Relaxed structures from a DFT study of these cases:
- the reaction Ga* + F* + H2O(g) → Ga(OH)* + HF(g) at a top Ga atom (originally bonded to 3 F and 2 O) on fluorinated β-Ga2O3(010), with 11.6 F per nm²
- the reaction Ga(OH)* + 2 F* → Ga vacancy + GaF2(OH)(g) at a top Ga atom (originally bonded to 3 F and 2 O) on fluorinated β-Ga2O3(010), with 11.6 F per nm²
- the reaction Ga* + 3 F* → Ga vacancy + GaF3(g) at a top Ga atom (originally bonded to 3 F and 2 O) on fluorinated β-Ga2O3(010), with 11.6 F per nm²
- the reaction Ga* + 3 F* + H2O(g) → Ga vacancy + GaF2(OH)(g) + HF(g) at a top Ga atom (originally bonded to 3 F and 2 O) on fluorinated β-Ga2O3(010), with 11.6 F per nm²
- the vacancy left by removing a top Ga atom (originally bonded to 3 F and 2 O) and 3 F on fluorinated β-Ga2O3(010), with 11.6 F per nm²
- a top Ga atom (originally bonded to 3 F and 2 O) carrying 1 OH (the surface has 1 F fewer) on fluorinated β-Ga2O3(010), with 11.6 F per nm²

They can include metastable forms and reference structures, such as a clean host or a free molecule. Learned potentials proposed many of the starting structures, and made any amorphous part.

A slab (31 F, 48 Ga, 1 H and 57 O atoms), relaxed in r2SCAN+rVV10 with the first 48 atoms held:
137
Lattice="11.595 0 0 -2.9132 11.8541 0 0 0 30" pbc="T T F"
F 0.421 1.846 6.002
F 6.207 1.847 6.006
F 2.45 10.017 6.001
F 8.243 10.016 6
F 1.438 5.93 6.186
F 7.235 5.929 6.186
F 4.337 5.929 6.371
F 10.134 5.93 6.371
Ga 0.072 5.023 7.224
Ga 5.868 5.022 7.224
Ga 2.802 6.839 7.224
Ga 8.6 6.838 7.224
F 1.545 0.019 7.572
F 7.342 0.02 7.572
Ga 1.18 1.976 7.566
Ga 6.975 1.976 7.567
O 1.456 3.825 7.609
F 4.438 3.794 7.647
O 7.253 3.825 7.608
F 10.237 3.793 7.646
O 1.418 8.035 7.608
O 7.216 8.034 7.609
F -1.565 8.067 7.646
F 4.232 8.066 7.645
Ga 1.692 9.885 7.566
Ga 7.489 9.884 7.566
F 1.327 11.842 7.574
F 7.126 11.844 7.573
O 0.003 5.939 8.832
O 2.871 5.923 8.832
O 5.801 5.938 8.832
O 8.669 5.922 8.832
O 2.711 2.022 8.922
O 8.508 2.022 8.923
Ga 2.882 4.02 8.894
Ga 8.68 4.019 8.893
Ga -0.009 7.841 8.893
Ga 5.79 7.84 8.894
O 0.161 9.838 8.921
O 5.959 9.839 8.92
Ga 4.268 1.071 9.055
Ga 10.066 1.071 9.054
O 0.104 1.823 9.086
O 5.9 1.823 9.087
O 2.77 10.037 9.085
O 8.567 10.038 9.085
Ga -1.396 10.79 9.053
Ga 4.402 10.79 9.053
Ga -0.034 4.85 10.321
Ga 5.763 4.852 10.325
Ga 2.908 7.011 10.323
Ga 8.706 7.009 10.323
O 4.159 3.971 10.374
O 9.955 3.971 10.374
O -1.285 7.891 10.375
O 4.514 7.89 10.374
O 1.539 3.85 10.468
O 7.335 3.849 10.472
O 1.335 8.012 10.469
O 7.134 8.012 10.471
O 4.265 0.062 10.59
O 10.062 0.06 10.588
Ga 1.343 1.856 10.558
Ga 7.137 1.857 10.564
Ga 1.533 10.004 10.56
Ga 7.332 10.003 10.565
O -1.391 11.797 10.59
O 4.407 11.799 10.588
Ga 2.986 4.076 11.891
Ga 8.784 4.074 11.89
O 0.062 5.873 11.862
O 5.864 5.872 11.869
O 2.812 5.988 11.864
O 8.604 5.987 11.866
Ga -0.112 7.785 11.892
Ga 5.685 7.787 11.892
O 2.79 2.086 11.979
O 8.586 2.086 11.985
O 0.086 9.775 11.984
O 5.885 9.774 11.986
Ga 4.361 1.082 12.135
Ga 10.157 1.082 12.13
O 0.166 1.965 12.072
O 5.968 1.962 12.086
O 2.708 9.897 12.074
O 8.505 9.897 12.083
Ga -1.485 10.778 12.134
Ga 4.313 10.777 12.131
O 4.224 4.106 13.371
O 10.015 4.117 13.369
Ga 0.054 4.864 13.397
Ga 5.852 4.863 13.405
Ga 2.818 6.993 13.401
Ga 8.613 6.994 13.401
O -1.35 7.746 13.374
O 4.45 7.744 13.369
Ga 1.436 1.921 13.55
O 1.613 3.918 13.521
O 7.404 3.906 13.544
O 1.261 7.943 13.526
O 7.064 7.955 13.542
O 1.466 0.019 13.62
O 7.265 0.008 13.623
Ga 7.239 1.908 13.567
Ga 1.437 9.947 13.555
Ga 7.239 9.95 13.57
O 1.423 11.851 13.625
O 7.215 11.852 13.622
O 2.844 2.102 14.841
F 5.672 2.113 14.834
O 8.667 2.106 14.847
F -0.119 2.16 14.79
O 0.017 9.75 14.842
F 2.99 9.708 14.795
F 8.809 9.749 14.82
O 5.808 9.752 14.85
Ga 3.137 3.946 14.883
Ga 8.938 3.954 14.886
F 0.083 5.941 14.881
F 2.784 5.91 14.881
F 5.887 5.948 14.885
F 8.584 5.918 14.886
Ga -0.261 7.903 14.881
Ga 5.527 7.906 14.886
Ga 4.234 0.906 15.242
Ga 10.059 0.916 15.231
Ga 4.426 10.948 15.235
Ga -1.353 10.991 15.241
F 11.58 0.038 16.083
F 2.935 11.816 16.105
F 8.713 0.001 16.272
F 3.896 4.075 16.449
F 4.762 7.778 16.449
O 0.036 11.847 16.364
F 9.687 4.089 16.456
F -0.928 7.792 16.492
H 0.454 11.121 16.849

A slab (31 F, 48 Ga, 1 H and 57 O atoms), relaxed in r2SCAN+rVV10 with the first 48 atoms held:
137
Lattice="11.595 0 0 -2.9132 11.8541 0 0 0 30" pbc="T T F"
F 0.421 1.846 6.002
F 6.207 1.847 6.006
F 2.45 10.017 6.001
F 8.243 10.016 6
F 1.438 5.93 6.186
F 7.235 5.929 6.186
F 4.337 5.929 6.371
F 10.134 5.93 6.371
Ga 0.072 5.023 7.224
Ga 5.868 5.022 7.224
Ga 2.802 6.839 7.224
Ga 8.6 6.838 7.224
F 1.545 0.019 7.572
F 7.342 0.02 7.572
Ga 1.18 1.976 7.566
Ga 6.975 1.976 7.567
O 1.456 3.825 7.609
F 4.438 3.794 7.647
O 7.253 3.825 7.608
F 10.237 3.793 7.646
O 1.418 8.035 7.608
O 7.216 8.034 7.609
F -1.565 8.067 7.646
F 4.232 8.066 7.645
Ga 1.692 9.885 7.566
Ga 7.489 9.884 7.566
F 1.327 11.842 7.574
F 7.126 11.844 7.573
O 0.003 5.939 8.832
O 2.871 5.923 8.832
O 5.801 5.938 8.832
O 8.669 5.922 8.832
O 2.711 2.022 8.922
O 8.508 2.022 8.923
Ga 2.882 4.02 8.894
Ga 8.68 4.019 8.893
Ga -0.009 7.841 8.893
Ga 5.79 7.84 8.894
O 0.161 9.838 8.921
O 5.959 9.839 8.92
Ga 4.268 1.071 9.055
Ga 10.066 1.071 9.054
O 0.104 1.823 9.086
O 5.9 1.823 9.087
O 2.77 10.037 9.085
O 8.567 10.038 9.085
Ga -1.396 10.79 9.053
Ga 4.402 10.79 9.053
Ga 5.762 4.85 10.324
Ga -0.041 4.85 10.32
Ga 2.913 7.013 10.321
Ga 8.711 7.005 10.325
O 4.156 3.97 10.379
O 9.951 3.965 10.375
O -1.285 7.897 10.372
O 4.521 7.889 10.377
O 7.326 3.836 10.479
O 1.536 3.856 10.464
O 1.341 8.016 10.469
O 7.137 8.006 10.468
O 4.261 0.06 10.583
O 10.061 0.056 10.584
Ga 7.134 1.848 10.582
Ga 1.341 1.863 10.551
Ga 1.539 10.002 10.566
Ga 7.334 9.999 10.562
O -1.391 11.806 10.583
O 4.402 11.792 10.599
O 0.056 5.891 11.848
Ga 2.977 4.089 11.893
Ga 8.774 4.054 11.894
O 5.857 5.858 11.874
O 2.82 6.002 11.87
O 8.606 5.971 11.86
Ga -0.11 7.804 11.89
Ga 5.701 7.779 11.893
O 2.781 2.094 11.976
O 8.578 2.074 11.996
O 0.094 9.785 11.986
O 5.899 9.772 11.99
Ga 4.346 1.08 12.113
Ga 10.146 1.073 12.125
O 5.965 1.936 12.127
O 0.15 1.974 12.06
O 2.707 9.917 12.082
O 8.52 9.892 12.069
Ga -1.478 10.785 12.125
Ga 4.326 10.774 12.155
O 4.218 4.077 13.386
O 10.013 4.112 13.368
Ga 5.85 4.839 13.403
Ga 0.034 4.899 13.386
Ga 2.82 7.035 13.391
Ga 8.625 6.976 13.395
O -1.346 7.744 13.368
O 4.463 7.756 13.368
Ga 1.403 1.938 13.522
O 1.595 3.957 13.488
O 7.072 7.928 13.515
O 1.256 7.963 13.53
O 1.493 0.031 13.604
O 4.325 0.031 13.632
Ga 7.217 1.862 13.627
O 7.397 3.878 13.556
Ga 7.266 9.939 13.558
Ga 1.464 9.969 13.586
O 7.27 11.851 13.62
O 4.416 11.819 13.667
F -0.117 2.188 14.806
O 2.741 2.177 14.846
F 2.99 9.747 14.773
F 8.811 9.732 14.79
O 8.672 2.087 14.875
Ga 8.939 3.939 14.885
Ga 3.082 4.016 14.876
F 5.886 5.924 14.884
F 8.579 5.902 14.878
F 0.086 5.953 14.884
F 2.779 5.95 14.876
Ga -0.268 7.917 14.884
Ga 5.555 7.873 14.881
O 5.887 9.706 14.868
O 0.019 9.765 14.85
O 5.748 2 15.102
Ga 10.124 0.93 15.222
Ga 4.137 1.045 15.16
Ga -1.343 10.964 15.216
Ga 4.56 10.893 15.301
H 6.228 1.874 15.935
F 0.18 0.046 16.078
F 3.033 0.029 16.258
F 6.108 11.804 16.309
F 3.849 4.089 16.444
F -1.027 7.784 16.447
F 4.754 7.764 16.426
F 3.433 11.661 16.439
F 9.681 4.092 16.456

A slab (31 F, 48 Ga, 1 H and 57 O atoms), relaxed in r2SCAN+rVV10 with the first 48 atoms held:
137
Lattice="11.595 0 0 -2.9132 11.8541 0 0 0 30" pbc="T T F"
F 0.421 1.846 6.002
F 6.207 1.847 6.006
F 2.45 10.017 6.001
F 8.243 10.016 6
F 1.438 5.93 6.186
F 7.235 5.929 6.186
F 4.337 5.929 6.371
F 10.134 5.93 6.371
Ga 0.072 5.023 7.224
Ga 5.868 5.022 7.224
Ga 2.802 6.839 7.224
Ga 8.6 6.838 7.224
F 1.545 0.019 7.572
F 7.342 0.02 7.572
Ga 1.18 1.976 7.566
Ga 6.975 1.976 7.567
O 1.456 3.825 7.609
F 4.438 3.794 7.647
O 7.253 3.825 7.608
F 10.237 3.793 7.646
O 1.418 8.035 7.608
O 7.216 8.034 7.609
F -1.565 8.067 7.646
F 4.232 8.066 7.645
Ga 1.692 9.885 7.566
Ga 7.489 9.884 7.566
F 1.327 11.842 7.574
F 7.126 11.844 7.573
O 0.003 5.939 8.832
O 2.871 5.923 8.832
O 5.801 5.938 8.832
O 8.669 5.922 8.832
O 2.711 2.022 8.922
O 8.508 2.022 8.923
Ga 2.882 4.02 8.894
Ga 8.68 4.019 8.893
Ga -0.009 7.841 8.893
Ga 5.79 7.84 8.894
O 0.161 9.838 8.921
O 5.959 9.839 8.92
Ga 4.268 1.071 9.055
Ga 10.066 1.071 9.054
O 0.104 1.823 9.086
O 5.9 1.823 9.087
O 2.77 10.037 9.085
O 8.567 10.038 9.085
Ga -1.396 10.79 9.053
Ga 4.402 10.79 9.053
Ga -0.037 4.848 10.318
Ga 5.764 4.844 10.313
Ga 2.907 7.011 10.325
Ga 8.704 7.008 10.325
O 4.159 3.967 10.366
O 9.955 3.968 10.373
O -1.286 7.891 10.374
O 4.511 7.894 10.372
O 1.536 3.846 10.467
O 7.333 3.843 10.475
O 1.336 8.014 10.47
O 7.134 8.015 10.47
O 4.263 0.061 10.59
O 10.063 0.061 10.59
Ga 1.339 1.852 10.562
Ga 7.137 1.854 10.579
Ga 1.536 10.004 10.562
Ga 7.332 10.005 10.563
O -1.391 11.796 10.589
O 4.406 11.797 10.591
O 5.872 5.88 11.844
Ga 2.983 4.074 11.874
Ga 8.785 4.063 11.895
O 0.068 5.876 11.854
O 2.81 5.989 11.868
O 8.609 5.982 11.866
Ga -0.111 7.786 11.888
Ga 5.684 7.79 11.887
O 2.789 2.081 11.986
O 8.584 2.086 11.993
O 0.089 9.772 11.99
O 5.881 9.776 11.992
Ga 4.361 1.078 12.135
Ga 10.15 1.083 12.134
O 5.97 1.949 12.104
O 0.167 1.959 12.081
O 2.707 9.903 12.075
O 8.505 9.894 12.08
Ga -1.485 10.775 12.132
Ga 4.31 10.788 12.142
O 4.246 4.103 13.324
O 10.037 4.115 13.362
Ga 0.069 4.872 13.388
Ga 5.871 4.875 13.37
Ga 2.819 6.982 13.415
Ga 8.619 6.995 13.397
O -1.343 7.743 13.369
O 4.457 7.716 13.373
O 1.625 3.919 13.51
O 7.419 3.915 13.546
O 1.264 7.934 13.54
O 7.064 7.949 13.531
O 1.476 0.011 13.62
O 7.273 0.004 13.644
Ga 1.437 1.915 13.559
Ga 7.208 1.913 13.63
Ga 1.444 9.941 13.566
Ga 7.231 9.944 13.564
O 7.228 11.845 13.625
O 1.423 11.85 13.635
F -0.108 2.147 14.815
Ga 3.179 3.939 14.838
O 0.01 9.749 14.848
F 3.003 9.664 14.752
F 8.793 9.718 14.805
O 2.828 2.118 14.872
O 8.696 2.116 14.851
Ga 8.974 3.96 14.883
F 0.104 5.936 14.881
F 2.812 5.867 14.902
F 5.917 5.937 14.867
F 8.605 5.919 14.882
Ga -0.265 7.9 14.885
Ga 5.538 7.892 14.884
O 5.81 9.738 14.859
O 5.712 2.106 14.956
Ga 4.262 0.92 15.233
Ga 10.07 0.908 15.23
Ga -1.367 10.949 15.226
Ga 4.424 10.924 15.25
H 5.679 2.849 15.582
F 0.046 0.005 16.082
F 2.952 11.702 16.141
F 4.268 4.003 16.244
F 2.943 0.002 16.272
F 5.841 11.848 16.271
F 4.771 7.733 16.444
F 9.695 4.106 16.465
F -1 7.758 16.46

A slab (31 F, 48 Ga, 1 H and 57 O atoms), relaxed in r2SCAN+rVV10 with the first 48 atoms held:
137
Lattice="11.595 0 0 -2.9132 11.8541 0 0 0 30" pbc="T T F"
F 0.421 1.846 6.002
F 6.207 1.847 6.006
F 2.45 10.017 6.001
F 8.243 10.016 6
F 1.438 5.93 6.186
F 7.235 5.929 6.186
F 4.337 5.929 6.371
F 10.134 5.93 6.371
Ga 0.072 5.023 7.224
Ga 5.868 5.022 7.224
Ga 2.802 6.839 7.224
Ga 8.6 6.838 7.224
F 1.545 0.019 7.572
F 7.342 0.02 7.572
Ga 1.18 1.976 7.566
Ga 6.975 1.976 7.567
O 1.456 3.825 7.609
F 4.438 3.794 7.647
O 7.253 3.825 7.608
F 10.237 3.793 7.646
O 1.418 8.035 7.608
O 7.216 8.034 7.609
F -1.565 8.067 7.646
F 4.232 8.066 7.645
Ga 1.692 9.885 7.566
Ga 7.489 9.884 7.566
F 1.327 11.842 7.574
F 7.126 11.844 7.573
O 0.003 5.939 8.832
O 2.871 5.923 8.832
O 5.801 5.938 8.832
O 8.669 5.922 8.832
O 2.711 2.022 8.922
O 8.508 2.022 8.923
Ga 2.882 4.02 8.894
Ga 8.68 4.019 8.893
Ga -0.009 7.841 8.893
Ga 5.79 7.84 8.894
O 0.161 9.838 8.921
O 5.959 9.839 8.92
Ga 4.268 1.071 9.055
Ga 10.066 1.071 9.054
O 0.104 1.823 9.086
O 5.9 1.823 9.087
O 2.77 10.037 9.085
O 8.567 10.038 9.085
Ga -1.396 10.79 9.053
Ga 4.402 10.79 9.053
Ga -0.039 4.85 10.32
Ga 5.763 4.849 10.322
Ga 2.91 7.012 10.323
Ga 8.71 7.008 10.324
O 4.156 3.971 10.376
O 9.953 3.967 10.374
O -1.285 7.897 10.373
O 4.518 7.889 10.376
O 7.33 3.84 10.476
O 1.536 3.852 10.467
O 1.339 8.015 10.469
O 7.136 8.009 10.469
O 4.263 0.061 10.587
O 10.062 0.058 10.587
Ga 1.341 1.859 10.556
Ga 7.135 1.852 10.578
Ga 1.537 10.002 10.563
Ga 7.333 10 10.563
O -1.391 11.802 10.586
O 4.403 11.796 10.594
Ga 2.98 4.084 11.89
Ga 8.779 4.062 11.894
O 0.06 5.885 11.852
O 5.864 5.864 11.867
O 2.813 5.997 11.869
O 8.61 5.979 11.862
Ga -0.109 7.797 11.89
Ga 5.695 7.78 11.892
O 2.786 2.088 11.978
O 8.582 2.078 11.993
O 0.093 9.783 11.988
O 5.892 9.772 11.989
Ga 4.353 1.08 12.122
Ga 10.15 1.076 12.129
O 5.965 1.948 12.116
O 0.16 1.965 12.07
O 2.707 9.909 12.076
O 8.512 9.894 12.074
Ga -1.481 10.78 12.128
Ga 4.32 10.776 12.144
O 4.225 4.094 13.368
O 10.027 4.109 13.364
Ga 5.858 4.847 13.397
Ga 0.052 4.887 13.388
Ga 2.819 7.014 13.4
Ga 8.622 6.99 13.394
O 4.461 7.739 13.37
O -1.346 7.75 13.367
Ga 1.422 1.928 13.538
O 1.607 3.937 13.503
O 7.415 3.898 13.541
O 7.067 7.939 13.525
O 1.256 7.951 13.531
O 1.491 0.022 13.611
O 4.35 0.019 13.637
Ga 7.222 1.882 13.611
Ga 7.25 9.942 13.563
Ga 1.457 9.958 13.577
O 4.399 11.836 13.646
O 7.253 11.85 13.625
O 2.793 2.144 14.843
F -0.115 2.166 14.817
F 2.997 9.701 14.756
F 8.802 9.728 14.794
O 8.674 2.102 14.868
Ga 3.124 3.981 14.874
Ga 8.953 3.952 14.878
F 0.086 5.947 14.882
F 2.785 5.922 14.883
F 5.897 5.926 14.882
F 8.593 5.913 14.877
Ga -0.267 7.912 14.883
Ga 5.544 7.882 14.884
O 5.848 9.724 14.865
O 0.017 9.762 14.85
O 5.732 2.102 15.023
Ga 10.097 0.922 15.226
Ga 4.206 0.997 15.193
Ga -1.349 10.961 15.222
Ga 4.493 10.911 15.272
H 6.161 2.22 15.882
F 0.131 0.023 16.082
F 3.018 0.019 16.265
F 3.199 11.708 16.264
F 5.986 11.828 16.292
F 3.924 4.068 16.429
F 4.768 7.752 16.44
F 9.658 4.096 16.468
F -1.017 7.779 16.451

A molecule (2 F, 1 Ga, 1 H and 1 O atoms), relaxed in r2SCAN+rVV10:
5
pbc="F F F"
Ga -0.186 -0.336 -0.226
F 0.518 -0.082 -1.785
F -1.268 -1.665 -0.07
O 0.161 0.688 1.15
H 0.776 1.395 0.931
